Relaxed structures from a DFT study of interstitial Na at the coherent twin boundary on (111) in GaSb (F-43m)

They can include metastable forms and reference structures, such as a clean host or a free molecule. Learned potentials proposed many of the starting structures, and made any amorphous part.

A guest at one site (Ga120NaSb120, charge +1), relaxed in r2SCAN:
241
Lattice="13.009 -7.5107 0 0 15.0215 0 0 0 35.4334" pbc="T T T"
Sb 10.843 -3.756 2.632
Sb 0.01 0.004 2.625
Sb 4.335 0 2.632
Sb 8.677 0 2.632
Sb 13.003 0.004 2.625
Sb 2.169 3.752 2.632
Sb 6.506 3.755 2.629
Sb 10.844 3.752 2.632
Sb 4.34 7.512 2.632
Sb 8.673 7.512 2.632
Sb 2.17 11.266 2.632
Sb 6.506 11.256 2.624
Ga 8.677 -5.006 3.515
Ga 2.17 -1.254 3.515
Ga 6.507 -1.259 3.486
Ga 10.843 -1.254 3.515
Ga 0 2.504 3.515
Ga 4.342 2.505 3.509
Ga 8.672 2.505 3.509
Ga 2.165 6.262 3.486
Ga 6.507 6.255 3.51
Ga 10.849 6.262 3.487
Ga 0.004 10.015 3.515
Ga 4.337 10.015 3.515
Sb 6.506 -1.324 6.143
Sb 2.107 6.295 6.143
Sb 10.904 6.295 6.143
Sb 2.177 -1.25 6.171
Sb 10.835 -1.25 6.172
Sb 0.007 2.508 6.172
Sb 4.328 2.498 6.173
Sb 8.684 2.497 6.173
Sb 13.005 2.509 6.171
Sb 6.506 6.27 6.174
Sb 4.336 10.006 6.171
Sb 8.676 10.007 6.171
Ga 6.507 1.137 7.035
Ga 4.239 5.065 7.036
Ga 8.774 5.064 7.036
Ga 10.85 -6.24 7.072
Ga 8.687 -2.519 7.072
Ga 12.991 -2.507 7.072
Ga 2.162 1.247 7.077
Ga 10.852 1.247 7.077
Ga 2.163 8.782 7.073
Ga 6.507 8.772 7.076
Ga 0.022 12.515 7.073
Ga 4.326 12.502 7.072
Na 6.506 3.755 8.269
Sb 10.849 -6.244 9.743
Sb 8.684 -2.518 9.743
Sb 12.993 -2.507 9.742
Sb 2.166 1.249 9.745
Sb 10.846 1.249 9.745
Sb 2.162 8.777 9.743
Sb 6.506 8.766 9.745
Sb 0.018 12.516 9.743
Sb 4.327 12.503 9.743
Sb 6.506 1.164 9.774
Sb 4.263 5.049 9.774
Sb 8.748 5.049 9.774
Ga 2.176 -1.251 10.647
Ga 10.834 -1.251 10.647
Ga 0.006 2.507 10.647
Ga 4.329 2.497 10.64
Ga 8.682 2.497 10.641
Ga 13.004 2.508 10.647
Ga 6.505 6.268 10.64
Ga 4.335 10.005 10.647
Ga 8.675 10.006 10.647
Ga 6.505 -1.34 10.675
Ga 2.093 6.301 10.675
Ga 10.916 6.301 10.675
Sb 8.675 -5.007 13.293
Sb 2.17 -1.253 13.293
Sb 6.506 -1.26 13.312
Sb 10.842 -1.253 13.293
Sb 0.001 2.504 13.293
Sb 4.34 2.505 13.289
Sb 8.672 2.505 13.289
Sb 2.163 6.262 13.312
Sb 6.506 6.256 13.289
Sb 10.849 6.262 13.312
Sb 0.003 10.015 13.293
Sb 4.337 10.015 13.293
Ga 10.842 -3.756 14.18
Ga 0.009 0.004 14.187
Ga 4.334 0 14.177
Ga 8.678 0 14.177
Ga 13.002 0.004 14.187
Ga 2.168 3.751 14.177
Ga 6.506 3.755 14.179
Ga 10.844 3.751 14.177
Ga 4.34 7.513 14.177
Ga 8.671 7.513 14.177
Ga 2.169 11.266 14.18
Ga 6.506 11.256 14.187
Sb 10.842 -3.756 16.83
Sb 0.004 0.001 16.835
Sb 4.338 0.001 16.828
Sb 8.674 0.001 16.828
Sb 2.171 3.754 16.828
Sb 6.506 3.755 16.829
Sb 10.841 3.754 16.828
Sb -0.001 7.512 16.835
Sb 4.339 7.509 16.828
Sb 8.673 7.51 16.828
Sb 2.17 11.265 16.83
Sb 6.506 11.263 16.835
Ga 10.841 -6.26 17.713
Ga 4.337 -2.504 17.713
Ga 8.674 -2.504 17.713
Ga 2.171 1.252 17.717
Ga 6.506 1.251 17.712
Ga 10.84 1.252 17.716
Ga 0.001 5.006 17.713
Ga 4.337 5.006 17.713
Ga 8.674 5.006 17.713
Ga 2.17 8.762 17.713
Ga 6.505 8.759 17.717
Ga 0.001 12.516 17.713
Sb 10.842 -6.26 20.364
Sb 4.338 -2.504 20.364
Sb 8.674 -2.504 20.364
Sb 2.17 1.252 20.367
Sb 6.506 1.251 20.364
Sb 10.841 1.252 20.367
Sb 0.002 5.006 20.364
Sb 4.338 5.006 20.364
Sb 8.674 5.006 20.364
Sb 2.17 8.762 20.364
Sb 6.506 8.761 20.367
Sb 0.001 12.517 20.364
Ga 8.674 -5.008 21.246
Ga 2.169 -1.253 21.247
Ga 6.505 -1.252 21.246
Ga 10.842 -1.253 21.246
Ga 0.001 2.502 21.246
Ga 4.338 2.503 21.247
Ga 8.673 2.503 21.247
Ga 2.169 6.258 21.246
Ga 6.505 6.257 21.247
Ga 10.841 6.258 21.246
Ga 0.001 10.013 21.246
Ga 4.337 10.014 21.246
Sb 8.674 -5.007 23.897
Sb 2.169 -1.252 23.897
Sb 6.506 -1.252 23.897
Sb 10.843 -1.252 23.897
Sb 0.001 2.503 23.897
Sb 4.338 2.503 23.898
Sb 8.674 2.503 23.898
Sb 2.17 6.258 23.897
Sb 6.506 6.258 23.898
Sb 10.842 6.258 23.897
Sb 0.002 10.014 23.897
Sb 4.338 10.014 23.897
Ga 6.505 -3.756 24.783
Ga 10.842 -3.756 24.783
Ga 0.001 -0.001 24.783
Ga 4.337 -0.001 24.783
Ga 8.674 -0.001 24.783
Ga 2.169 3.754 24.783
Ga 6.505 3.754 24.783
Ga 10.842 3.754 24.783
Ga 0.001 7.51 24.783
Ga 4.337 7.51 24.783
Ga 8.674 7.51 24.783
Ga 2.169 11.265 24.783
Sb 6.507 -3.755 27.454
Sb 10.843 -3.755 27.454
Sb 0.002 0 27.454
Sb 4.338 0 27.455
Sb 8.675 0 27.454
Sb 2.17 3.755 27.455
Sb 6.507 3.755 27.454
Sb 10.843 3.755 27.454
Sb 0.002 7.511 27.454
Sb 4.338 7.511 27.455
Sb 8.675 7.511 27.454
Sb 2.17 11.266 27.454
Ga 8.676 -5.007 28.339
Ga 2.171 -1.252 28.339
Ga 6.507 -1.251 28.339
Ga 10.844 -1.252 28.339
Ga 0.002 2.504 28.339
Ga 4.339 2.504 28.338
Ga 8.675 2.504 28.338
Ga 2.171 6.259 28.339
Ga 6.507 6.259 28.338
Ga 10.844 6.259 28.339
Ga 0.003 10.015 28.339
Ga 4.339 10.015 28.339
Sb 8.674 -5.007 30.991
Sb 2.169 -1.252 30.991
Sb 6.506 -1.252 30.991
Sb 10.843 -1.253 30.991
Sb 0.001 2.503 30.991
Sb 4.338 2.504 30.99
Sb 8.673 2.504 30.99
Sb 2.169 6.259 30.991
Sb 6.506 6.258 30.99
Sb 10.842 6.259 30.991
Sb 0.002 10.014 30.991
Sb 4.338 10.015 30.991
Ga 10.842 -6.259 31.871
Ga 4.338 -2.503 31.871
Ga 8.675 -2.503 31.871
Ga 2.171 1.252 31.867
Ga 6.506 1.252 31.869
Ga 10.842 1.252 31.867
Ga 0.002 5.007 31.871
Ga 4.338 5.007 31.869
Ga 8.675 5.007 31.869
Ga 2.171 8.762 31.871
Ga 6.507 8.762 31.867
Ga 0.002 12.517 31.871
Sb 10.842 -6.259 34.528
Sb 4.338 -2.504 34.528
Sb 8.674 -2.504 34.528
Sb 2.171 1.252 34.523
Sb 6.506 1.251 34.527
Sb 10.841 1.252 34.523
Sb 0.002 5.006 34.528
Sb 4.338 5.007 34.527
Sb 8.675 5.007 34.526
Sb 2.17 8.762 34.528
Sb 6.506 8.76 34.523
Sb 0.001 12.517 34.528
Ga 10.843 -3.755 35.407
Ga 0.005 0.002 35.401
Ga 4.338 0.001 35.406
Ga 8.675 0.001 35.406
Ga 2.171 3.754 35.406
Ga 6.507 3.755 35.403
Ga 10.842 3.754 35.406
Ga -0.001 7.512 35.401
Ga 4.34 7.511 35.406
Ga 8.673 7.51 35.406
Ga 2.17 11.266 35.407
Ga 6.507 11.263 35.401

A guest at one site (Ga120NaSb120, charge +1), relaxed in r2SCAN:
241
Lattice="13.009 -7.5107 0 0 15.0215 0 0 0 35.4334" pbc="T T T"
Na 4.337 2.504 0.874
Sb 10.835 -3.752 2.647
Sb 8.678 -0.001 2.646
Sb 13.004 0.004 2.646
Sb 10.846 3.759 2.647
Sb 4.337 7.517 2.646
Sb 8.677 7.515 2.646
Sb 13.004 7.51 2.646
Sb 2.167 11.261 2.646
Sb 6.505 11.262 2.646
Sb 4.336 -0.034 2.666
Sb 2.139 3.774 2.666
Sb 6.533 3.774 2.666
Ga 8.673 -5.006 3.539
Ga 12.989 -5.016 3.543
Ga 6.525 -1.263 3.543
Ga 10.844 -1.252 3.54
Ga 8.693 2.495 3.543
Ga 2.167 6.284 3.543
Ga 6.507 6.283 3.543
Ga 10.839 6.259 3.54
Ga 0 10.016 3.539
Ga 4.337 10.019 3.539
Ga 2.148 13.758 3.544
Ga 4.336 2.504 3.673
Sb 8.672 -5.005 6.187
Sb 13.002 -5.004 6.191
Sb 6.505 -1.256 6.191
Sb 10.84 -1.25 6.188
Sb 8.678 2.507 6.191
Sb 2.163 6.265 6.191
Sb 6.508 6.265 6.191
Sb 10.84 6.261 6.188
Sb 0 10.016 6.188
Sb 4.336 10.016 6.188
Sb 2.166 13.765 6.191
Sb 4.336 2.505 6.28
Ga 4.336 -2.505 7.082
Ga 8.676 -2.504 7.081
Ga 13.006 -2.5 7.082
Ga 2.143 1.24 7.095
Ga 6.529 1.239 7.095
Ga 10.845 1.252 7.082
Ga 4.336 5.038 7.095
Ga 8.675 5.011 7.082
Ga 13.005 5.006 7.082
Ga 2.168 8.769 7.081
Ga 6.505 8.769 7.081
Ga 10.836 8.763 7.082
Sb 10.838 -6.258 9.749
Sb 4.335 -2.502 9.749
Sb 8.673 -2.503 9.748
Sb 10.841 1.252 9.749
Sb -0.001 5.008 9.749
Sb 8.671 5.008 9.749
Sb 13.006 5.008 9.749
Sb 2.166 8.766 9.748
Sb 6.503 8.766 9.748
Sb 2.161 1.25 9.759
Sb 6.508 1.25 9.759
Sb 4.335 5.015 9.759
Ga 8.67 -5.006 10.636
Ga 13.002 -5.005 10.64
Ga 6.504 -1.255 10.639
Ga 10.839 -1.251 10.636
Ga 4.334 2.505 10.634
Ga 8.675 2.506 10.64
Ga 13.007 2.505 10.636
Ga 2.163 6.264 10.639
Ga 6.505 6.264 10.64
Ga 10.838 6.26 10.636
Ga 4.334 10.016 10.636
Ga 2.164 13.766 10.639
Sb 8.672 -5.006 13.284
Sb 13.007 -5.005 13.287
Sb 2.168 -1.252 13.287
Sb 6.504 -1.252 13.287
Sb 10.841 -1.251 13.284
Sb 4.336 2.505 13.283
Sb 8.674 2.505 13.287
Sb 2.167 6.261 13.287
Sb 6.505 6.261 13.287
Sb 10.841 6.26 13.285
Sb 0 10.016 13.284
Sb 4.336 10.016 13.284
Ga 6.504 -3.756 14.167
Ga 10.839 -3.754 14.167
Ga -0.001 0.001 14.166
Ga 4.336 0.001 14.165
Ga 8.672 0.001 14.166
Ga 13.007 0.002 14.167
Ga 2.167 3.757 14.165
Ga 6.504 3.757 14.165
Ga 10.841 3.757 14.167
Ga 4.335 7.512 14.166
Ga 8.673 7.512 14.167
Ga 2.167 11.266 14.167
Sb 6.505 -3.755 16.818
Sb 10.841 -3.755 16.819
Sb 0 0 16.818
Sb 4.337 0.001 16.817
Sb 8.673 0 16.818
Sb 2.169 3.756 16.817
Sb 6.505 3.756 16.818
Sb 10.842 3.756 16.819
Sb 0 7.511 16.819
Sb 4.337 7.511 16.818
Sb 8.673 7.511 16.819
Sb 2.168 11.266 16.818
Ga 10.841 -6.259 17.699
Ga 4.336 -2.504 17.698
Ga 8.672 -2.503 17.699
Ga 2.168 1.252 17.698
Ga 6.504 1.252 17.698
Ga 10.84 1.252 17.699
Ga 0 5.007 17.698
Ga 4.336 5.007 17.699
Ga 8.673 5.007 17.698
Ga 2.168 8.762 17.699
Ga 6.504 8.762 17.699
Ga 0 12.518 17.699
Sb 10.842 -6.259 20.352
Sb 4.338 -2.504 20.351
Sb 8.674 -2.504 20.352
Sb 2.17 1.251 20.352
Sb 6.506 1.251 20.352
Sb 10.842 1.251 20.352
Sb 0.001 5.007 20.351
Sb 4.338 5.007 20.352
Sb 8.674 5.007 20.352
Sb 2.17 8.762 20.352
Sb 6.506 8.762 20.352
Sb 0.002 12.517 20.353
Ga 8.674 -5.008 21.231
Ga 2.17 -1.253 21.231
Ga 6.505 -1.253 21.231
Ga 10.842 -1.253 21.231
Ga 0.001 2.503 21.231
Ga 4.337 2.503 21.232
Ga 8.673 2.503 21.231
Ga 2.169 6.258 21.231
Ga 6.506 6.258 21.231
Ga 10.842 6.258 21.231
Ga 0.001 10.013 21.231
Ga 4.337 10.014 21.231
Sb 8.675 -5.008 23.884
Sb 2.171 -1.253 23.884
Sb 6.506 -1.253 23.884
Sb 10.843 -1.253 23.885
Sb 0.002 2.503 23.884
Sb 4.338 2.503 23.885
Sb 8.675 2.503 23.884
Sb 2.169 6.258 23.884
Sb 6.507 6.258 23.884
Sb 10.843 6.258 23.885
Sb 0.002 10.013 23.884
Sb 4.338 10.013 23.885
Ga 6.506 -3.757 24.768
Ga 10.842 -3.757 24.768
Ga 0.002 -0.001 24.765
Ga 4.338 -0.001 24.768
Ga 8.673 -0.001 24.765
Ga 2.169 3.754 24.768
Ga 6.506 3.754 24.768
Ga 10.843 3.754 24.768
Ga 0.001 7.51 24.768
Ga 4.338 7.508 24.765
Ga 8.674 7.51 24.768
Ga 2.169 11.265 24.768
Sb 6.507 -3.757 27.442
Sb 10.842 -3.755 27.442
Sb 0.005 0.001 27.439
Sb 4.339 -0.001 27.442
Sb 8.673 0.001 27.438
Sb 2.17 3.755 27.443
Sb 6.508 3.755 27.443
Sb 10.845 3.756 27.442
Sb 0.002 7.511 27.442
Sb 4.339 7.508 27.438
Sb 8.677 7.511 27.442
Sb 2.171 11.264 27.442
Ga 8.676 -5.007 28.326
Ga 2.171 -1.253 28.323
Ga 6.508 -1.253 28.322
Ga 10.841 -1.25 28.32
Ga 0.002 2.504 28.323
Ga 4.34 2.504 28.322
Ga 8.677 2.504 28.323
Ga 2.171 6.26 28.323
Ga 6.509 6.26 28.323
Ga 10.847 6.261 28.321
Ga 0.003 10.014 28.327
Ga 4.34 10.01 28.32
Sb 8.674 -5.008 30.982
Sb 13.006 -5.009 30.978
Sb 6.51 -1.256 30.978
Sb 10.834 -1.247 30.974
Sb 4.338 2.503 30.978
Sb 8.679 2.502 30.978
Sb 2.169 6.263 30.978
Sb 6.507 6.263 30.978
Sb 10.851 6.263 30.974
Sb 0.002 10.014 30.982
Sb 4.338 10.005 30.973
Sb 2.166 13.766 30.978
Ga 13.005 -2.5 31.835
Ga 2.168 1.251 31.845
Ga 6.508 1.251 31.845
Ga 4.339 5.009 31.845
Ga 8.681 5.011 31.836
Ga 4.339 12.511 31.835
Ga 10.84 -6.259 31.866
Ga 8.676 -2.506 31.865
Ga 10.846 1.252 31.866
Ga 2.169 8.765 31.865
Ga 6.508 8.765 31.865
Ga 0.001 12.515 31.865
Sb 10.844 -6.253 34.524
Sb 8.668 -2.504 34.523
Sb 12.933 -2.459 34.494
Sb 2.142 1.236 34.506
Sb 6.533 1.236 34.505
Sb 10.839 1.258 34.524
Sb 4.337 5.039 34.506
Sb 8.75 5.051 34.495
Sb 2.165 8.758 34.523
Sb 6.509 8.758 34.523
Sb 4.337 12.43 34.494
Sb 0.007 12.517 34.523
Ga 10.818 -3.762 35.429
Ga 4.338 -0.133 35.372
Ga 8.692 -0.01 35.428
Ga 13.005 0.025 35.429
Ga 10.866 3.749 35.429
Ga 2.054 3.823 35.372
Ga 6.621 3.823 35.372
Ga 4.338 7.532 35.428
Ga 8.679 7.536 35.429
Ga 12.992 7.501 35.428
Ga 2.151 11.25 35.429
Ga 6.525 11.25 35.429

A guest at one site (Ga120NaSb120, charge +1), relaxed in r2SCAN:
241
Lattice="13.009 -7.5107 0 0 15.0215 0 0 0 35.4334" pbc="T T T"
Sb 6.509 -3.757 2.631
Sb 10.844 -3.76 2.631
Sb 0.002 -0.002 2.631
Sb 4.344 -0.002 2.631
Sb 8.669 0.002 2.624
Sb 2.173 3.753 2.628
Sb 6.51 3.751 2.631
Sb 10.845 3.753 2.631
Sb 0.006 7.511 2.631
Sb 4.339 7.511 2.631
Sb 8.685 7.513 2.624
Sb 2.173 11.255 2.624
Ga 8.676 -5.008 3.514
Ga 6.51 -1.256 3.514
Ga 10.84 -1.25 3.486
Ga 0.008 2.503 3.508
Ga 4.338 2.504 3.508
Ga 8.68 2.503 3.514
Ga 2.173 6.254 3.508
Ga 6.515 6.261 3.486
Ga 10.846 6.255 3.514
Ga 0.003 10.014 3.514
Ga 4.343 10.014 3.514
Ga 2.173 13.761 3.486
Sb 10.783 -1.218 6.142
Sb 6.571 6.292 6.142
Sb 2.173 13.695 6.142
Sb 8.683 -5.004 6.171
Sb 13.004 -5.015 6.173
Sb 6.502 -1.252 6.171
Sb 4.351 2.495 6.172
Sb 8.672 2.507 6.171
Sb 2.173 6.268 6.173
Sb 10.853 6.258 6.171
Sb 0.003 10.005 6.171
Sb 4.343 10.005 6.171
Ga 12.915 -2.448 7.035
Ga 2.174 1.135 7.035
Ga 4.44 5.062 7.035
Ga 8.658 -2.509 7.072
Ga 6.519 1.245 7.076
Ga 10.839 1.269 7.072
Ga 8.698 5.002 7.072
Ga 13.002 4.989 7.072
Ga 2.174 8.77 7.076
Ga 6.517 8.78 7.072
Ga 10.838 8.756 7.076
Ga 4.354 12.5 7.072
Na 2.173 3.753 8.269
Sb 8.66 -2.508 9.742
Sb 6.512 1.247 9.744
Sb 10.838 1.264 9.742
Sb 8.694 5.003 9.742
Sb 13.003 4.99 9.742
Sb 2.172 8.764 9.744
Sb 6.516 8.775 9.742
Sb 10.841 8.758 9.744
Sb 4.351 12.501 9.742
Sb 12.939 -2.463 9.773
Sb 2.173 1.163 9.773
Sb 4.415 5.048 9.774
Ga 8.682 -5.005 10.646
Ga 13.004 -5.015 10.639
Ga 6.501 -1.252 10.646
Ga 4.349 2.496 10.64
Ga 8.671 2.505 10.646
Ga 2.172 6.266 10.639
Ga 10.852 6.259 10.646
Ga 0.002 10.004 10.646
Ga 4.341 10.004 10.646
Ga 10.77 -1.212 10.674
Ga 6.584 6.299 10.674
Ga 2.172 13.68 10.674
Sb 8.676 -5.009 13.292
Sb 6.509 -1.255 13.292
Sb 10.839 -1.25 13.311
Sb 0.007 2.503 13.288
Sb 4.338 2.503 13.288
Sb 8.678 2.502 13.292
Sb 2.172 6.254 13.288
Sb 6.515 6.261 13.312
Sb 10.845 6.256 13.292
Sb 0.003 10.013 13.292
Sb 4.342 10.013 13.292
Sb 2.172 13.76 13.311
Ga 6.508 -3.758 14.179
Ga 10.843 -3.761 14.176
Ga 4.344 -0.002 14.176
Ga 8.668 0.002 14.186
Ga 6.51 3.749 14.177
Ga 2.172 3.753 14.178
Ga 10.845 3.753 14.179
Ga 0.006 7.511 14.176
Ga 4.338 7.512 14.176
Ga 8.685 7.513 14.186
Ga 2.172 11.254 14.186
Ga 0 15.02 14.176
Sb 6.509 -3.758 16.829
Sb 10.846 -3.758 16.827
Sb 0.005 -0.001 16.827
Sb 4.341 -0.001 16.828
Sb 8.675 -0.001 16.834
Sb 2.173 3.753 16.828
Sb 6.508 3.753 16.828
Sb 10.845 3.753 16.829
Sb 0.005 7.508 16.827
Sb 4.34 7.508 16.827
Sb 8.68 7.51 16.834
Sb 2.173 11.261 16.834
Ga 10.847 -6.26 17.716
Ga 4.34 -2.505 17.712
Ga 8.677 -2.507 17.712
Ga 2.172 1.249 17.712
Ga 10.845 1.249 17.712
Ga 6.506 1.25 17.716
Ga 0.004 5.005 17.712
Ga 4.34 5.005 17.712
Ga 8.676 5.004 17.712
Ga 2.172 8.758 17.716
Ga 6.508 8.76 17.712
Ga 0.004 12.516 17.712
Sb 10.846 -6.261 20.366
Sb 4.341 -2.505 20.363
Sb 8.678 -2.506 20.363
Sb 2.173 1.25 20.363
Sb 6.508 1.25 20.366
Sb 10.846 1.249 20.363
Sb 0.005 5.005 20.363
Sb 4.34 5.005 20.363
Sb 8.677 5.005 20.363
Sb 2.173 8.759 20.366
Sb 6.508 8.76 20.363
Sb 0.004 12.516 20.363
Ga 8.676 -5.01 21.246
Ga 2.172 -1.254 21.246
Ga 6.509 -1.255 21.246
Ga 10.845 -1.255 21.246
Ga 0.005 2.501 21.247
Ga 4.34 2.501 21.247
Ga 8.677 2.501 21.246
Ga 2.172 6.256 21.247
Ga 6.508 6.256 21.246
Ga 10.844 6.256 21.246
Ga 0.004 10.012 21.246
Ga 4.34 10.012 21.246
Sb 8.677 -5.01 23.897
Sb 2.173 -1.254 23.896
Sb 6.509 -1.254 23.897
Sb 10.846 -1.254 23.896
Sb 0.005 2.501 23.897
Sb 4.341 2.501 23.897
Sb 8.677 2.501 23.897
Sb 2.173 6.256 23.897
Sb 6.509 6.257 23.896
Sb 10.845 6.257 23.897
Sb 0.005 10.012 23.897
Sb 4.341 10.012 23.897
Ga 6.508 -3.758 24.782
Ga 10.845 -3.758 24.782
Ga 0.004 -0.003 24.782
Ga 4.34 -0.003 24.782
Ga 8.677 -0.003 24.782
Ga 2.172 3.753 24.783
Ga 6.509 3.753 24.782
Ga 10.845 3.753 24.782
Ga 0.004 7.508 24.782
Ga 4.34 7.508 24.782
Ga 8.676 7.508 24.782
Ga 2.172 11.264 24.782
Sb 6.51 -3.757 27.453
Sb 10.846 -3.757 27.454
Sb 0.005 -0.002 27.454
Sb 4.342 -0.002 27.454
Sb 8.678 -0.002 27.454
Sb 2.174 3.753 27.453
Sb 6.51 3.753 27.454
Sb 10.846 3.753 27.453
Sb 0.005 7.509 27.454
Sb 4.342 7.509 27.454
Sb 8.678 7.509 27.454
Sb 2.173 11.264 27.454
Ga 8.678 -5.009 28.338
Ga 2.174 -1.253 28.338
Ga 6.511 -1.254 28.338
Ga 10.847 -1.253 28.338
Ga 0.006 2.502 28.337
Ga 4.342 2.502 28.337
Ga 8.679 2.502 28.338
Ga 2.174 6.257 28.337
Ga 6.51 6.257 28.338
Ga 10.847 6.257 28.338
Ga 0.006 10.013 28.338
Ga 4.342 10.013 28.338
Sb 8.677 -5.01 30.99
Sb 2.173 -1.254 30.99
Sb 6.509 -1.255 30.99
Sb 10.845 -1.254 30.99
Sb 0.005 2.502 30.989
Sb 4.34 2.502 30.989
Sb 8.678 2.501 30.99
Sb 2.173 6.256 30.989
Sb 6.509 6.257 30.99
Sb 10.845 6.256 30.99
Sb 0.004 10.012 30.99
Sb 4.341 10.012 30.99
Ga 10.847 -6.261 31.866
Ga 4.342 -2.505 31.87
Ga 8.678 -2.506 31.87
Ga 2.173 1.25 31.868
Ga 10.847 1.25 31.87
Ga 6.509 1.25 31.866
Ga 0.005 5.005 31.868
Ga 4.342 5.005 31.868
Ga 8.677 5.005 31.87
Ga 2.173 8.76 31.866
Ga 6.509 8.76 31.87
Ga 0.005 12.516 31.87
Sb 10.847 -6.26 34.522
Sb 4.341 -2.506 34.527
Sb 8.678 -2.506 34.527
Sb 2.173 1.249 34.526
Sb 10.846 1.25 34.527
Sb 6.508 1.25 34.522
Sb 0.004 5.005 34.526
Sb 4.341 5.005 34.526
Sb 8.677 5.005 34.527
Sb 2.173 8.758 34.522
Sb 6.509 8.76 34.527
Sb 0.005 12.516 34.527
Ga 6.51 -3.757 35.406
Ga 10.847 -3.758 35.405
Ga 0.005 -0.001 35.405
Ga 4.342 -0.001 35.405
Ga 8.675 0 35.401
Ga 2.173 3.754 35.402
Ga 6.509 3.752 35.405
Ga 10.846 3.753 35.406
Ga 0.007 7.509 35.405
Ga 4.34 7.509 35.405
Ga 8.681 7.51 35.4
Ga 2.173 11.261 35.4
